Relaxed structures from a DFT study of N on C's site at the Si core of the basal 90° Shockley partial in SiC (P63mc)

They can include metastable forms and reference structures, such as a clean host or a free molecule. Learned potentials proposed many of the starting structures, and made any amorphous part.

The defect in the dipole's cell (C447NSi448, charge -1), relaxed in r2SCAN:
896
Lattice="19.5527 -20.1928 -1.5565 17.7566 20.1928 1.5522 0 0 12.3107" pbc="T T T"
Si 8.971 -2.385 -0.185
C 8.888 -5.505 -0.063
C 17.572 -17.964 -0.013
Si 19.368 -17.337 -0.006
C 19.456 -15.446 -0.01
Si 15.948 -14.794 -0.01
Si 21.244 -14.824 -0.011
C 15.979 -12.903 -0.01
C 21.291 -12.919 -0.012
Si 14.214 -12.277 -0.011
Si 19.519 -12.288 -0.011
Si 24.856 -12.309 -0.019
C 14.207 -10.402 -0.012
C 19.523 -10.393 -0.011
C 24.867 -10.396 -0.014
Si 12.432 -9.792 -0.014
Si 17.745 -9.765 -0.01
Si 23.085 -9.754 -0.012
Si 28.432 -9.762 -0.016
C 12.412 -7.918 -0.019
C 17.721 -7.871 -0.01
C 23.076 -7.843 -0.01
C 28.442 -7.831 -0.009
Si 8.883 -7.354 -0.035
Si 14.171 -7.283 -0.012
Si 19.49 -7.24 -0.009
Si 24.857 -7.198 -0.009
Si 30.233 -7.207 -0.017
C 14.129 -5.405 -0.009
C 19.436 -5.349 -0.008
C 24.83 -5.285 -0.003
C 30.26 -5.289 -0.021
Si 10.643 -4.887 -0.019
Si 5.406 -4.811 -0.021
Si 15.874 -4.748 -0.006
Si 21.201 -4.705 -0.009
Si 32.08 -4.692 -0.014
Si 26.618 -4.62 0.026
C 10.65 -3.056 -0.009
C 5.486 -2.925 -0.019
C 15.773 -2.856 0.001
C 21.086 -2.81 -0.011
C 32.16 -2.787 -0.019
Si 13.987 -2.253 0.003
Si 3.784 -2.234 0.011
Si 19.266 -2.197 -0.005
Si 24.643 -2.114 0.012
Si 30.376 -2.113 -0.036
C 13.782 -0.366 0.027
C 19.055 -0.311 -0.002
C 35.996 -0.304 -0.002
C 26.565 -2.688 0.087
C 4.047 -0.344 0.071
Si 5.925 0.247 0.124
Si 11.987 0.229 0.071
Si 27.179 0.531 0.37
Si 9.4 0.206 1.202
C 8.068 -3.028 1.363
Si 25.085 0.526 1.409
C 8.964 2.097 1.413
C 20.227 -17.978 1.533
Si 22.033 -17.361 1.535
C 22.12 -15.463 1.53
C 16.808 -15.431 1.528
Si 18.588 -14.81 1.527
Si 23.919 -14.849 1.523
C 13.332 -12.885 1.529
C 18.631 -12.911 1.528
C 23.959 -12.936 1.522
Si 16.865 -12.282 1.528
Si 22.183 -12.294 1.526
C 11.551 -10.412 1.526
C 16.863 -10.397 1.528
C 22.193 -10.391 1.527
C 27.54 -10.408 1.523
Si 9.775 -9.809 1.524
Si 15.087 -9.777 1.528
Si 20.41 -9.76 1.528
Si 25.76 -9.754 1.525
C 9.765 -7.944 1.511
C 15.063 -7.893 1.526
C 20.392 -7.859 1.53
C 25.762 -7.83 1.529
Si 11.53 -7.326 1.526
Si 16.825 -7.256 1.529
Si 22.167 -7.225 1.529
Si 27.548 -7.189 1.534
C 6.255 -5.457 1.516
C 11.508 -5.465 1.529
C 16.772 -5.37 1.532
C 22.119 -5.329 1.531
C 27.557 -5.265 1.545
Si 8.028 -4.876 1.457
Si 13.241 -4.787 1.529
Si 18.526 -4.725 1.532
Si 23.892 -4.675 1.533
Si 29.383 -4.66 1.531
C 2.883 -2.87 1.541
C 13.166 -2.896 1.542
C 18.412 -2.832 1.534
C 23.776 -2.78 1.536
C 29.453 -2.75 1.533
Si 6.368 -2.356 1.526
Si 11.393 -2.31 1.526
Si 16.609 -2.216 1.541
Si 21.938 -2.174 1.533
Si 33.114 -2.176 1.519
C 21.693 -0.291 1.531
C 33.334 -0.286 1.508
Si 19.894 0.329 1.54
Si 35.153 0.343 1.526
Si 29.923 0.407 1.514
C 14.38 2.178 1.55
C 19.724 2.222 1.542
Si 5.175 2.798 1.543
Si 10.748 2.758 1.516
Si 16.152 2.822 1.545
Si 21.469 2.865 1.54
Si 31.864 2.897 1.536
C 5.248 4.7 1.536
C 10.687 4.661 1.531
C 16.068 4.713 1.542
C 21.398 4.75 1.545
C 31.928 4.779 1.545
Si 7.054 5.309 1.51
Si 12.468 5.315 1.539
Si 17.838 5.355 1.542
Si 28.432 5.451 1.548
C 7.082 7.231 1.527
C 12.445 7.227 1.541
C 17.799 7.251 1.543
C 23.121 7.282 1.547
C 28.432 7.317 1.544
Si 10.655 7.854 1.538
Si 16.013 7.87 1.543
Si 21.344 7.887 1.544
Si 26.656 7.912 1.548
C 10.658 9.773 1.542
C 16.007 9.765 1.544
C 21.33 9.765 1.542
C 26.646 9.774 1.539
Si 14.229 10.402 1.544
Si 19.559 10.396 1.543
Si 24.87 10.381 1.54
C 24.866 12.249 1.535
C 14.25 12.31 1.547
C 19.571 12.287 1.544
Si 16.039 12.93 1.546
Si 21.347 12.899 1.542
C 16.093 14.824 1.549
C 21.387 14.781 1.543
Si 17.889 15.451 1.549
Si 27.647 -2.096 1.604
C 11.152 -0.421 1.592
C 1.335 -0.315 1.551
C 16.391 -0.33 1.558
Si 3.144 0.308 1.569
Si 14.568 0.285 1.583
C 3.349 2.196 1.551
C 30.093 2.273 1.569
C 24.914 2.38 1.55
Si 26.666 2.987 1.602
C 26.67 4.842 1.574
Si 23.15 5.403 1.55
C 17.998 17.346 1.556
Si 16.25 17.997 1.551
C 28.18 -0.247 1.743
C 6.74 -0.522 1.759
C 8.273 -0.526 2.472
Si 8.805 -2.356 2.905
Si 8.883 -7.341 3.045
C 8.877 -5.48 3.02
Si 10.617 -4.832 3.049
Si 24.68 -2.118 3.044
C 24.41 -0.237 3.005
N 30.821 -0.235 3.009
Si 32.573 0.379 3.046
Si 7.936 2.721 2.973
C 7.954 4.644 3.027
C 17.569 -17.963 3.066
Si 19.362 -17.34 3.067
C 19.454 -15.445 3.068
Si 15.955 -14.786 3.067
Si 21.243 -14.82 3.068
C 15.984 -12.898 3.068
C 21.29 -12.917 3.065
Si 14.216 -12.28 3.069
Si 19.518 -12.287 3.067
Si 24.858 -12.311 3.059
C 14.209 -10.405 3.067
C 19.523 -10.393 3.067
C 24.868 -10.397 3.064
Si 12.435 -9.797 3.065
Si 17.744 -9.766 3.067
Si 23.085 -9.755 3.066
Si 28.432 -9.761 3.064
C 12.418 -7.928 3.06
C 17.72 -7.872 3.068
C 23.077 -7.843 3.068
C 28.442 -7.831 3.072
Si 14.174 -7.284 3.063
Si 19.489 -7.241 3.068
Si 24.858 -7.199 3.068
Si 30.233 -7.209 3.075
C 14.132 -5.406 3.064
C 19.435 -5.35 3.071
C 24.832 -5.288 3.069
C 30.261 -5.289 3.082
Si 5.407 -4.817 3.065
Si 15.873 -4.746 3.071
Si 21.199 -4.707 3.07
Si 32.08 -4.695 3.072
Si 26.62 -4.621 3.076
C 5.492 -2.94 3.073
C 10.573 -2.937 3.056
C 15.77 -2.853 3.078
C 21.08 -2.814 3.071
C 32.163 -2.778 3.077
C 26.571 -2.687 3.078
Si 3.78 -2.244 3.081
Si 13.978 -2.247 3.085
Si 19.263 -2.198 3.074
Si 30.396 -2.142 3.069
C 13.697 -0.366 3.14
C 3.966 -0.349 3.111
C 19.046 -0.314 3.073
C 35.988 -0.301 3.075
Si 5.758 0.244 3.145
Si 0.497 0.329 3.095
Si 17.246 0.312 3.086
Si 22.554 0.361 3.051
C 6.064 2.134 3.068
C 11.66 2.12 3.086
C 17.069 2.205 3.082
C 22.355 2.247 3.08
C 32.699 2.251 3.076
C 27.528 2.368 3.149
Si 13.45 2.782 3.089
Si 18.825 2.844 3.078
Si 24.073 2.929 3.1
Si 34.489 2.875 3.079
Si 29.277 2.993 3.092
C 13.376 4.681 3.08
C 18.742 4.731 3.08
C 24.033 4.8 3.099
C 29.306 4.843 3.083
Si 9.756 5.278 3.065
Si 15.156 5.335 3.082
Si 20.502 5.374 3.082
Si 25.787 5.44 3.107
Si 31.078 5.433 3.083
C 9.76 7.208 3.075
C 15.123 7.239 3.082
C 20.464 7.263 3.082
C 25.774 7.308 3.091
Si 7.979 7.862 3.07
Si 13.333 7.86 3.082
Si 18.684 7.878 3.081
Si 23.998 7.902 3.086
Si 29.317 7.915 3.083
C 13.332 9.767 3.083
C 18.673 9.765 3.082
C 23.985 9.768 3.08
Si 11.553 10.418 3.081
Si 16.899 10.4 3.082
Si 22.213 10.39 3.081
C 11.568 12.343 3.085
C 16.918 12.298 3.084
C 22.217 12.27 3.08
Si 18.699 12.919 3.084
Si 23.99 12.868 3.073
Si 13.365 12.952 3.085
C 18.751 14.808 3.087
C 13.408 14.856 3.087
Si 20.536 15.43 3.085
Si 15.22 15.466 3.087
C 15.32 17.365 3.09
Si 18.905 17.985 3.094
Si 11.818 0.22 3.187
Si 27.88 0.559 3.434
Si 8.333 0.215 4.295
C 8.054 -3.006 4.496
Si 29.954 0.533 4.478
C 8.793 2.082 4.503
C 20.224 -17.975 4.607
Si 22.032 -17.355 4.612
C 22.119 -15.461 4.604
C 16.808 -15.433 4.607
Si 18.589 -14.808 4.609
Si 23.917 -14.85 4.597
C 13.33 -12.893 4.608
C 18.631 -12.91 4.606
C 23.959 -12.936 4.598
Si 16.864 -12.281 4.607
Si 22.183 -12.295 4.603
C 11.552 -10.413 4.604
C 16.862 -10.396 4.607
C 22.193 -10.391 4.605
C 27.54 -10.408 4.599
Si 9.776 -9.811 4.599
Si 15.087 -9.775 4.605
Si 20.411 -9.76 4.606
Si 25.761 -9.753 4.603
C 9.766 -7.947 4.584
C 15.062 -7.89 4.604
C 20.393 -7.858 4.607
C 25.762 -7.828 4.607
Si 11.529 -7.324 4.59
Si 16.824 -7.256 4.606
Si 22.17 -7.222 4.607
Si 27.545 -7.18 4.612
C 6.255 -5.463 4.597
C 11.506 -5.459 4.582
C 16.771 -5.37 4.609
C 22.125 -5.323 4.608
C 27.537 -5.243 4.624
Si 8.019 -4.867 4.556
Si 13.247 -4.798 4.604
Si 18.526 -4.725 4.61
Si 23.903 -4.668 4.607
Si 29.339 -4.616 4.608
C 2.885 -2.865 4.621
C 13.18 -2.918 4.613
C 18.411 -2.832 4.613
C 23.809 -2.765 4.599
C 29.342 -2.615 4.6
Si 11.413 -2.364 4.626
Si 6.372 -2.296 4.609
Si 16.61 -2.216 4.617
Si 21.949 -2.172 4.603
Si 33.121 -2.173 4.615
C 1.352 -0.316 4.641
C 16.404 -0.33 4.624
C 21.693 -0.292 4.581
C 33.328 -0.282 4.597
Si 14.593 0.287 4.64
Si 19.891 0.328 4.602
Si 35.151 0.347 4.615
Si 25.118 0.392 4.602
C 3.362 2.191 4.635
C 14.396 2.181 4.623
C 19.72 2.221 4.616
C 24.957 2.287 4.632
C 30.148 2.369 4.613
Si 10.678 2.684 4.598
Si 5.196 2.786 4.63
Si 16.16 2.825 4.621
Si 21.463 2.865 4.617
Si 31.898 2.94 4.625
C 10.654 4.62 4.61
C 5.255 4.69 4.616
C 16.072 4.715 4.619
C 21.395 4.751 4.621
C 26.667 4.831 4.649
C 31.943 4.806 4.619
Si 7.061 5.294 4.588
Si 12.45 5.295 4.616
Si 17.841 5.357 4.62
Si 23.144 5.414 4.627
Si 28.433 5.443 4.632
C 7.084 7.223 4.605
C 12.437 7.216 4.618
C 17.8 7.252 4.62
C 23.117 7.289 4.624
C 28.432 7.312 4.623
Si 10.653 7.854 4.615
Si 16.014 7.87 4.62
Si 21.342 7.89 4.622
Si 26.657 7.911 4.626
C 10.658 9.773 4.619
C 16.007 9.766 4.621
C 21.328 9.767 4.62
C 26.646 9.772 4.616
Si 14.229 10.405 4.621
Si 19.558 10.397 4.621
Si 24.871 10.383 4.617
C 14.25 12.313 4.623
C 19.571 12.286 4.622
C 24.867 12.254 4.612
Si 16.04 12.931 4.623
Si 21.346 12.898 4.62
C 16.093 14.826 4.625
C 21.386 14.779 4.621
Si 17.889 15.453 4.626
C 17.996 17.35 4.632
Si 16.247 18 4.629
Si 27.375 -2.059 4.671
C 6.588 -0.401 4.688
Si 3.171 0.303 4.666
Si 26.67 2.971 4.675
C 11.022 -0.534 4.836
C 26.903 -0.227 4.795
C 9.479 -0.554 5.513
Si 8.971 -2.385 5.97
C 17.576 -17.964 6.142
Si 19.368 -17.337 6.149
C 19.457 -15.446 6.145
Si 15.947 -14.794 6.146
Si 21.244 -14.825 6.144
C 15.978 -12.903 6.145
C 21.291 -12.919 6.143
Si 14.214 -12.277 6.145
Si 19.519 -12.287 6.145
Si 24.856 -12.309 6.136
C 14.207 -10.402 6.143
C 19.523 -10.393 6.145
C 24.867 -10.396 6.141
Si 12.432 -9.793 6.142
Si 17.745 -9.765 6.145
Si 23.085 -9.754 6.143
Si 28.432 -9.761 6.14
C 12.412 -7.918 6.137
C 17.721 -7.871 6.145
C 23.076 -7.842 6.146
C 28.442 -7.831 6.146
Si 8.883 -7.354 6.12
Si 14.171 -7.284 6.143
Si 19.49 -7.24 6.146
Si 24.858 -7.197 6.147
Si 30.233 -7.207 6.138
C 8.888 -5.505 6.092
C 14.129 -5.406 6.147
C 19.436 -5.349 6.148
C 30.26 -5.288 6.134
Si 10.643 -4.887 6.136
Si 5.406 -4.811 6.134
Si 15.874 -4.748 6.149
Si 21.201 -4.705 6.146
Si 32.079 -4.691 6.146
C 10.65 -3.056 6.146
C 5.486 -2.925 6.137
C 21.086 -2.81 6.145
C 32.16 -2.786 6.141
Si 30.376 -2.111 6.132
C 24.237 -0.26 6.103
C 35.997 -0.304 6.146
C 30.641 -0.221 6.061
Si 22.491 0.352 6.129
Si 32.498 0.383 6.134
C 11.686 2.122 6.142
Si 7.946 2.723 6.09
C 7.957 4.646 6.126
Si 9.757 5.283 6.145
Si 7.979 7.863 6.147
C 24.83 -5.284 6.152
Si 26.618 -4.618 6.184
C 15.773 -2.856 6.156
C 26.566 -2.685 6.242
Si 13.987 -2.253 6.159
Si 3.784 -2.234 6.166
Si 19.266 -2.197 6.15
Si 24.643 -2.114 6.167
C 13.782 -0.366 6.183
C 4.047 -0.344 6.226
C 19.055 -0.311 6.153
Si 11.987 0.229 6.227
Si 0.489 0.33 6.163
Si 17.241 0.311 6.166
C 6.095 2.142 6.184
C 17.067 2.204 6.162
C 22.346 2.247 6.152
C 32.699 2.256 6.157
C 27.518 2.352 6.225
Si 13.462 2.795 6.153
Si 18.825 2.841 6.159
Si 24.066 2.933 6.155
Si 29.275 2.943 6.178
Si 34.481 2.869 6.158
C 13.382 4.689 6.155
C 18.742 4.729 6.159
C 24.031 4.802 6.159
C 29.3 4.813 6.165
Si 15.159 5.338 6.156
Si 20.502 5.372 6.16
Si 25.788 5.44 6.181
Si 31.07 5.419 6.161
C 9.761 7.211 6.152
C 15.125 7.24 6.158
C 20.465 7.262 6.161
C 25.773 7.308 6.167
Si 13.334 7.859 6.156
Si 18.684 7.878 6.16
Si 23.998 7.901 6.163
Si 29.318 7.916 6.16
C 13.334 9.765 6.158
C 18.673 9.765 6.16
C 23.985 9.769 6.157
Si 11.555 10.413 6.158
Si 16.899 10.399 6.16
Si 22.213 10.39 6.158
C 11.574 12.332 6.162
C 16.918 12.298 6.162
C 22.217 12.269 6.158
Si 13.367 12.95 6.162
Si 18.699 12.92 6.161
Si 23.991 12.865 6.153
C 18.751 14.809 6.164
C 13.413 14.854 6.164
Si 20.537 15.431 6.163
Si 15.222 15.468 6.165
C 15.324 17.367 6.167
Si 18.908 17.984 6.175
Si 5.925 0.247 6.279
Si 27.169 0.538 6.528
Si 9.4 0.206 7.357
C 8.068 -3.028 7.518
Si 8.028 -4.877 7.612
Si 25.081 0.531 7.561
C 8.964 2.097 7.568
C 20.228 -17.978 7.688
Si 22.033 -17.361 7.69
C 22.12 -15.463 7.685
C 16.81 -15.43 7.683
Si 18.588 -14.81 7.682
Si 23.919 -14.849 7.678
C 13.332 -12.884 7.684
C 18.631 -12.91 7.683
C 23.959 -12.936 7.677
Si 16.864 -12.282 7.683
Si 22.183 -12.294 7.681
C 11.551 -10.413 7.682
C 16.863 -10.397 7.683
C 22.193 -10.391 7.682
C 27.54 -10.408 7.678
Si 9.775 -9.81 7.679
Si 15.087 -9.778 7.683
Si 20.41 -9.76 7.684
Si 25.76 -9.754 7.681
C 9.765 -7.944 7.667
C 15.063 -7.893 7.681
C 20.392 -7.859 7.685
C 25.762 -7.831 7.685
Si 11.53 -7.326 7.681
Si 16.825 -7.256 7.684
Si 22.167 -7.225 7.685
Si 27.547 -7.189 7.69
C 6.255 -5.457 7.671
C 11.508 -5.465 7.684
C 16.772 -5.37 7.687
C 22.119 -5.329 7.686
C 27.555 -5.268 7.701
Si 13.241 -4.787 7.685
Si 18.527 -4.725 7.687
Si 23.892 -4.675 7.689
Si 29.381 -4.658 7.688
C 2.883 -2.87 7.696
C 13.166 -2.896 7.697
C 18.412 -2.832 7.69
C 23.777 -2.78 7.691
C 29.45 -2.76 7.686
Si 6.368 -2.356 7.681
Si 11.393 -2.31 7.682
Si 16.61 -2.216 7.697
Si 21.939 -2.174 7.688
Si 33.117 -2.174 7.685
C 11.152 -0.421 7.748
C 1.334 -0.315 7.705
C 16.391 -0.33 7.714
C 21.694 -0.291 7.686
C 33.358 -0.286 7.655
Si 3.143 0.308 7.723
Si 14.568 0.285 7.738
Si 19.894 0.329 7.695
Si 35.156 0.342 7.678
Si 29.928 0.401 7.679
C 3.349 2.196 7.706
C 14.381 2.178 7.705
C 19.725 2.222 7.697
C 30.086 2.286 7.711
C 24.912 2.383 7.705
Si 5.174 2.797 7.698
Si 10.748 2.758 7.671
Si 16.152 2.822 7.701
Si 21.469 2.865 7.695
Si 31.86 2.894 7.698
C 5.248 4.7 7.692
C 10.687 4.661 7.686
C 16.068 4.713 7.697
C 21.398 4.75 7.7
C 26.669 4.843 7.729
C 31.927 4.78 7.699
Si 7.054 5.309 7.665
Si 12.468 5.315 7.694
Si 17.838 5.355 7.698
Si 23.151 5.403 7.706
Si 28.433 5.45 7.703
C 7.081 7.231 7.682
C 12.445 7.227 7.696
C 17.799 7.251 7.698
C 23.121 7.282 7.702
C 28.432 7.316 7.698
Si 10.655 7.854 7.693
Si 16.013 7.87 7.698
Si 21.344 7.887 7.699
Si 26.657 7.911 7.704
C 10.658 9.773 7.697
C 16.007 9.765 7.699
C 21.33 9.765 7.698
C 26.646 9.773 7.694
Si 14.229 10.403 7.698
Si 19.559 10.396 7.698
Si 24.87 10.381 7.695
C 24.866 12.249 7.69
C 14.25 12.31 7.7
C 19.571 12.287 7.699
Si 16.039 12.93 7.701
Si 21.347 12.899 7.697
C 16.093 14.824 7.703
C 21.387 14.781 7.698
Si 17.889 15.451 7.704
C 17.998 17.346 7.709
Si 16.25 17.998 7.708
Si 27.655 -2.09 7.761
Si 26.666 2.989 7.758
C 6.74 -0.522 7.915
C 28.159 -0.241 7.89
C 8.273 -0.526 8.628
Si 8.805 -2.356 9.061
Si 7.936 2.721 9.128
C 17.572 -17.963 9.221
Si 19.362 -17.34 9.223
C 19.455 -15.445 9.223
Si 15.955 -14.786 9.222
Si 21.243 -14.821 9.223
C 15.984 -12.898 9.224
C 21.29 -12.917 9.22
Si 14.216 -12.28 9.225
Si 19.518 -12.287 9.222
Si 24.857 -12.311 9.214
C 14.209 -10.405 9.223
C 19.523 -10.393 9.223
C 24.868 -10.397 9.219
Si 12.435 -9.798 9.22
Si 17.744 -9.766 9.223
Si 23.085 -9.755 9.222
Si 28.432 -9.761 9.219
C 12.418 -7.928 9.215
C 17.72 -7.872 9.223
C 23.076 -7.843 9.223
C 28.442 -7.832 9.228
Si 8.883 -7.341 9.201
Si 14.174 -7.284 9.219
Si 19.489 -7.241 9.224
Si 24.858 -7.199 9.224
Si 30.233 -7.208 9.23
C 8.877 -5.481 9.175
C 14.132 -5.406 9.22
C 19.435 -5.35 9.226
C 24.831 -5.288 9.224
C 30.261 -5.291 9.238
Si 5.407 -4.817 9.22
Si 10.617 -4.832 9.205
Si 15.873 -4.746 9.226
Si 21.2 -4.707 9.225
Si 32.085 -4.7 9.228
Si 26.62 -4.622 9.23
C 5.491 -2.94 9.228
C 10.572 -2.937 9.212
C 15.77 -2.853 9.233
C 21.081 -2.814 9.226
C 32.178 -2.806 9.232
C 26.572 -2.689 9.233
Si 3.779 -2.244 9.236
Si 13.978 -2.247 9.241
Si 19.264 -2.198 9.23
Si 24.683 -2.118 9.199
Si 30.411 -2.113 9.223
C 19.046 -0.314 9.228
C 30.82 -0.253 9.168
C 35.992 -0.301 9.23
C 24.41 -0.237 9.158
Si 17.246 0.312 9.241
Si 22.555 0.361 9.206
Si 32.561 0.366 9.204
C 6.063 2.133 9.223
C 11.66 2.12 9.242
C 17.07 2.205 9.237
C 22.355 2.247 9.236
C 32.709 2.255 9.231
Si 13.45 2.782 9.245
Si 18.825 2.844 9.234
Si 34.487 2.875 9.234
Si 29.279 2.991 9.247
C 7.953 4.643 9.182
C 13.376 4.681 9.236
C 18.742 4.731 9.236
C 29.306 4.845 9.239
Si 9.756 5.278 9.22
Si 15.156 5.335 9.237
Si 20.502 5.374 9.237
Si 31.078 5.433 9.238
C 9.76 7.208 9.231
C 15.123 7.239 9.237
C 20.465 7.263 9.238
C 25.774 7.308 9.247
Si 7.979 7.862 9.225
Si 13.333 7.86 9.237
Si 18.684 7.878 9.237
Si 23.998 7.901 9.241
Si 29.317 7.914 9.238
C 13.332 9.768 9.238
C 18.673 9.765 9.237
C 23.985 9.768 9.235
Si 11.552 10.418 9.236
Si 16.899 10.399 9.237
Si 22.213 10.39 9.236
C 11.568 12.342 9.24
C 16.918 12.298 9.239
C 22.217 12.27 9.235
Si 13.365 12.95 9.239
Si 18.699 12.919 9.239
Si 23.99 12.868 9.229
C 13.41 14.849 9.24
C 18.75 14.808 9.241
Si 20.536 15.43 9.24
Si 15.22 15.466 9.242
C 15.324 17.363 9.244
Si 18.905 17.984 9.249
C 13.697 -0.366 9.295
C 3.965 -0.349 9.266
Si 5.757 0.244 9.3
Si 11.818 0.22 9.342
Si 0.497 0.328 9.25
C 27.526 2.371 9.303
Si 24.073 2.929 9.256
C 24.034 4.8 9.256
Si 25.788 5.44 9.263
Si 27.88 0.561 9.598
Si 8.333 0.215 10.45
Si 29.966 0.535 10.626
C 9.766 -7.947 10.739
Si 11.529 -7.324 10.745
C 11.506 -5.459 10.738
Si 8.019 -4.867 10.711
C 8.054 -3.006 10.651
C 21.694 -0.292 10.737
C 8.792 2.082 10.658
Si 7.061 5.294 10.743
C 20.224 -17.975 10.763
Si 22.032 -17.355 10.768
C 22.119 -15.461 10.759
C 16.808 -15.433 10.762
Si 18.589 -14.808 10.764
Si 23.917 -14.85 10.752
C 13.33 -12.893 10.764
C 18.631 -12.91 10.762
C 23.959 -12.936 10.753
Si 16.865 -12.281 10.763
Si 22.183 -12.295 10.759
C 11.552 -10.413 10.759
C 16.862 -10.395 10.762
C 22.193 -10.392 10.76
C 27.54 -10.409 10.755
Si 9.776 -9.811 10.754
Si 15.087 -9.775 10.761
Si 20.411 -9.76 10.761
Si 25.76 -9.753 10.758
C 15.062 -7.89 10.76
C 20.393 -7.858 10.763
C 25.761 -7.829 10.763
Si 16.824 -7.256 10.762
Si 22.17 -7.222 10.763
Si 27.544 -7.18 10.767
C 6.255 -5.463 10.752
C 16.771 -5.37 10.764
C 22.125 -5.323 10.764
C 27.535 -5.247 10.779
Si 13.247 -4.798 10.759
Si 18.526 -4.725 10.765
Si 23.903 -4.668 10.762
Si 29.337 -4.611 10.763
C 2.885 -2.865 10.777
C 13.18 -2.918 10.768
C 18.411 -2.832 10.768
C 23.811 -2.765 10.755
C 29.336 -2.636 10.76
Si 11.413 -2.364 10.781
Si 6.372 -2.296 10.764
Si 16.61 -2.216 10.772
Si 21.95 -2.172 10.758
Si 33.125 -2.172 10.76
Si 27.381 -2.066 10.825
C 6.587 -0.401 10.843
C 1.35 -0.317 10.798
C 16.404 -0.33 10.779
C 33.354 -0.283 10.762
Si 3.17 0.303 10.822
Si 14.593 0.287 10.796
Si 19.892 0.328 10.758
Si 35.155 0.345 10.773
Si 25.118 0.389 10.756
C 3.362 2.191 10.79
C 14.396 2.181 10.778
C 19.72 2.221 10.772
C 24.958 2.285 10.788
C 30.144 2.382 10.777
Si 10.678 2.685 10.753
Si 5.195 2.785 10.785
Si 16.16 2.825 10.776
Si 21.463 2.865 10.773
Si 31.896 2.938 10.773
Si 26.672 2.969 10.829
C 10.654 4.62 10.766
C 5.255 4.69 10.771
C 16.072 4.715 10.775
C 21.395 4.751 10.776
C 26.668 4.83 10.806
C 31.944 4.807 10.775
Si 12.45 5.296 10.772
Si 17.841 5.356 10.775
Si 23.144 5.414 10.782
Si 28.434 5.44 10.789
C 7.084 7.223 10.76
C 12.437 7.216 10.773
C 17.8 7.252 10.776
C 23.117 7.289 10.78
C 28.432 7.31 10.78
Si 10.653 7.854 10.77
Si 16.015 7.87 10.775
Si 21.342 7.89 10.777
Si 26.657 7.91 10.783
C 10.658 9.773 10.774
C 16.007 9.765 10.776
C 21.328 9.767 10.775
C 26.646 9.771 10.772
Si 14.229 10.404 10.776
Si 19.558 10.397 10.776
Si 24.871 10.383 10.772
C 14.25 12.311 10.778
C 19.57 12.286 10.777
C 24.867 12.254 10.767
Si 16.039 12.931 10.778
Si 21.346 12.898 10.775
C 16.093 14.824 10.781
C 21.386 14.779 10.776
Si 17.889 15.453 10.782
C 17.999 17.349 10.788
Si 16.249 17.999 10.784
C 11.022 -0.534 10.991
C 26.894 -0.235 10.954
C 9.479 -0.554 11.668
Si 7.946 2.723 12.246
C 24.238 -0.259 12.261
C 30.646 -0.222 12.251
Si 0.488 0.33 12.323
Si 17.241 0.311 12.321
Si 22.492 0.352 12.286
Si 32.498 0.381 12.276
C 6.095 2.142 12.339
C 11.686 2.122 12.297
C 17.067 2.204 12.318
C 22.346 2.247 12.308
C 32.699 2.255 12.31
Si 13.462 2.795 12.308
Si 18.825 2.841 12.314
Si 24.068 2.932 12.31
Si 29.277 2.941 12.331
Si 34.481 2.869 12.31
C 7.957 4.646 12.281
C 13.382 4.689 12.311
C 18.742 4.729 12.314
C 24.032 4.801 12.315
C 29.3 4.812 12.328
Si 9.757 5.283 12.3
Si 15.159 5.338 12.312
Si 20.502 5.372 12.316
Si 25.788 5.439 12.337
Si 31.071 5.419 12.315
C 9.761 7.211 12.308
C 15.125 7.24 12.313
C 20.465 7.262 12.316
C 25.773 7.307 12.323
Si 7.979 7.863 12.302
Si 13.334 7.859 12.311
Si 18.684 7.878 12.315
Si 23.998 7.901 12.318
Si 29.318 7.915 12.316
C 13.334 9.765 12.313
C 18.673 9.765 12.315
C 23.985 9.768 12.312
Si 11.554 10.413 12.314
Si 16.898 10.399 12.316
Si 22.213 10.39 12.314
C 11.573 12.332 12.318
C 16.917 12.298 12.317
C 22.217 12.269 12.313
Si 13.367 12.947 12.319
Si 18.699 12.919 12.317
Si 23.991 12.865 12.308
C 13.415 14.846 12.322
C 18.751 14.809 12.319
Si 20.536 15.431 12.318
Si 15.223 15.467 12.32
C 15.33 17.363 12.324
Si 18.907 17.984 12.33
C 27.52 2.348 12.384
